Relaxed surfaces of Mn6Si2B (P-62m)

Miller indices refer to the conventional cell with roughly a = 6.3 Å, c = 3.0 Å. A slab's termination, or an adsorbate's site, needn't be the most stable one. Unless it was free, the lattice is the bulk crystal's, which may come from another functional.

A (10-10) slab (2 B, 12 Mn and 4 Si atoms, net moment 38.7 μB), relaxed in r2SCAN:
18
Lattice="3.0609 0 0 0 6.3709 0 0 0 24.1774" pbc="T T F"
Mn 1.53 1.828 7.105
Si 0 6.291 7.441
Mn 0 3.957 8.01
Mn 0 1.679 9.303
Mn 1.53 5.72 9.328
B 1.53 3.23 9.385
Mn 0 3.985 10.682
Si 0 0.026 11.157
Mn 1.53 1.952 11.519
Mn 1.53 5.138 12.659
Si 0 3.211 13.02
Mn 0 0.8 13.495
B 1.53 0.045 14.793
Mn 1.53 2.535 14.85
Mn 0 4.864 14.874
Mn 0 0.772 16.167
Si 0 3.105 16.737
Mn 1.53 5.014 17.073

A (11-20) slab (4 B, 24 Mn and 8 Si atoms, net moment 76.4 μB), relaxed in r2SCAN with the first 15 atoms held:
36
Lattice="3.0609 0 0 0 11.0347 0 0 0 26.1402" pbc="T T F"
B 1.53 0 11.093
Si 0 3.678 11.093
Si 0 7.356 11.093
Mn 1.53 5.517 11.75
Mn 1.53 2.19 12.358
Mn 1.53 8.845 12.358
Mn 0 0 12.629
Mn 0 4.187 13.511
Mn 0 6.847 13.511
Si 0 1.839 14.279
B 1.53 5.517 14.279
Si 0 9.196 14.279
Mn 1.53 0 14.936
Mn 1.53 3.327 15.543
Mn 1.53 7.707 15.543
Mn 0 4.2 7.122
Mn 0 6.835 7.122
Si 0 1.867 7.881
Si 0 9.167 7.881
B 1.53 5.517 7.999
Mn 1.53 0 8.473
Mn 1.53 3.354 9.173
Mn 1.53 7.681 9.173
Mn 0 5.517 9.48
Mn 0 1.323 10.308
Mn 0 9.712 10.308
Mn 0 5.517 15.806
Mn 0 1.332 16.7
Mn 0 9.702 16.7
B 1.53 0 17.409
Si 0 3.698 17.459
Si 0 7.337 17.459
Mn 1.53 5.517 18.086
Mn 1.53 2.224 18.703
Mn 1.53 8.811 18.703
Mn 0 0 19.072

A (20-21) slab (10 B, 60 Mn and 20 Si atoms, net moment 192.2 μB), relaxed in r2SCAN:
90
Lattice="6.3709 0 0 0 16.4823 0 0 0 24.526" pbc="T T F"
Mn 1.559 0.328 7.18
Si 3.122 3.3 7.673
Si 6.319 11.653 7.743
Mn 4.321 5.505 7.827
Mn 1.21 13.802 7.788
Mn 5.656 3.131 8.13
Mn 2.403 7.363 8.108
Mn 2.432 11.342 8.126
Mn 5.601 15.555 8.085
Mn 0.653 9.315 8.217
B 6.282 1.033 8.332
Mn 3.923 1.099 8.291
Si 0.005 6.86 8.338
Si 3.199 15.167 8.33
B 3.159 9.282 8.367
Mn 1.409 4.837 8.641
Mn 4.521 13.095 8.626
Mn 1.537 2.222 9.136
Mn 4.697 10.497 9.141
Mn 4.499 7.911 9.627
Mn 1.297 16.133 9.758
Si 0.001 14.028 9.919
Si 3.19 5.853 9.955
Mn 3.825 3.429 10.148
Mn 5.6 1.402 10.247
B 0.076 3.382 10.216
Mn 5.62 5.398 10.218
Mn 2.395 9.622 10.234
Mn 0.647 11.65 10.197
B 3.215 11.63 10.222
Mn 2.426 13.656 10.222
Si 3.172 1.075 10.612
Mn 1.191 7.156 10.597
Si 6.324 9.305 10.57
Mn 4.409 15.409 10.581
Mn 1.549 4.566 11.279
Mn 4.722 12.801 11.272
Mn 1.262 1.957 11.829
Mn 4.439 10.199 11.842
Si 3.195 8.026 11.889
Si 0.01 16.299 11.928
Mn 5.608 3.647 12.208
Mn 2.409 11.892 12.231
Mn 3.887 5.666 12.271
B 6.344 5.685 12.259
Mn 5.594 7.717 12.295
Mn 0.702 13.944 12.255
B 3.159 13.924 12.267
Mn 2.422 15.963 12.318
Si 3.195 3.311 12.598
Si 0.01 11.584 12.637
Mn 4.447 1.17 12.697
Mn 1.253 9.41 12.684
Mn 4.735 15.044 13.247
Mn 1.536 6.809 13.254
Si 6.358 2.052 13.914
Mn 1.223 4.201 13.945
Mn 4.376 12.453 13.929
Si 3.139 10.305 13.957
Mn 2.415 1.725 14.279
Mn 5.611 5.954 14.304
B 0.029 7.98 14.304
Mn 3.832 7.96 14.329
Mn 5.581 9.987 14.292
Mn 2.434 14.212 14.308
B 3.262 16.227 14.31
Mn 0.639 16.181 14.378
Si 3.187 5.582 14.607
Si 0.004 13.757 14.571
Mn 4.483 3.477 14.768
Mn 1.313 11.699 14.899
Mn 4.723 0.905 15.39
Mn 1.511 9.112 15.385
Mn 1.336 6.514 15.9
Mn 4.594 14.773 15.885
Mn 0.737 2.029 16.235
B 3.097 2.094 16.194
Si 0.013 4.443 16.196
B 6.344 10.328 16.159
Si 3.191 12.749 16.188
Mn 3.839 10.294 16.309
Mn 2.416 4.055 16.441
Mn 5.617 8.267 16.4
Mn 5.588 12.246 16.418
Mn 2.47 16.479 16.396
Mn 4.396 5.807 16.738
Mn 1.135 14.104 16.699
Si 3.134 7.957 16.783
Si 6.308 16.31 16.853
Mn 4.744 2.799 17.346

A (21-30) slab (5 B, 30 Mn and 10 Si atoms, net moment 97.3 μB), relaxed in r2SCAN with the first 18 atoms held:
45
Lattice="3.0609 0 0 0 16.8558 0 0 0 25.2824" pbc="T T F"
Si 0 14.448 10.926
Mn 1.53 3.593 11.059
Mn 0 8.385 11.311
Si 0 10.836 11.621
Mn 0 1.494 11.739
Mn 0 5.773 11.813
Mn 1.53 12.766 11.918
Mn 1.53 16.148 11.886
B 1.53 7.224 12.316
Si 0 3.612 13.011
Mn 1.53 9.613 13.144
Mn 0 14.405 13.396
Si 0 0 13.706
Mn 0 7.514 13.824
Mn 0 11.793 13.899
Mn 1.53 1.93 14.004
Mn 1.53 5.312 13.972
B 1.53 13.244 14.402
Mn 0 13.129 7.125
Si 0 15.541 7.352
Mn 0 10.565 7.634
Mn 1.53 0.609 7.675
B 1.53 12.023 8.243
Si 0 8.435 8.825
Mn 1.53 14.392 8.965
Mn 0 2.376 9.211
Si 0 4.811 9.53
Mn 0 12.329 9.692
Mn 0 16.618 9.695
Mn 1.53 6.735 9.771
Mn 1.53 10.144 9.809
B 1.53 1.207 10.268
Si 0 9.597 15.092
Mn 1.53 15.625 15.229
Mn 0 3.571 15.48
Si 0 6.032 15.787
Mn 0 13.533 15.914
Mn 0 0.953 15.995
Mn 1.53 11.26 16.021
Mn 1.53 7.941 16.055
B 1.53 2.412 16.423
Si 0 15.57 17.209
Mn 1.53 4.809 17.283
Mn 1.53 0.424 18.135
Mn 0 2.707 18.061
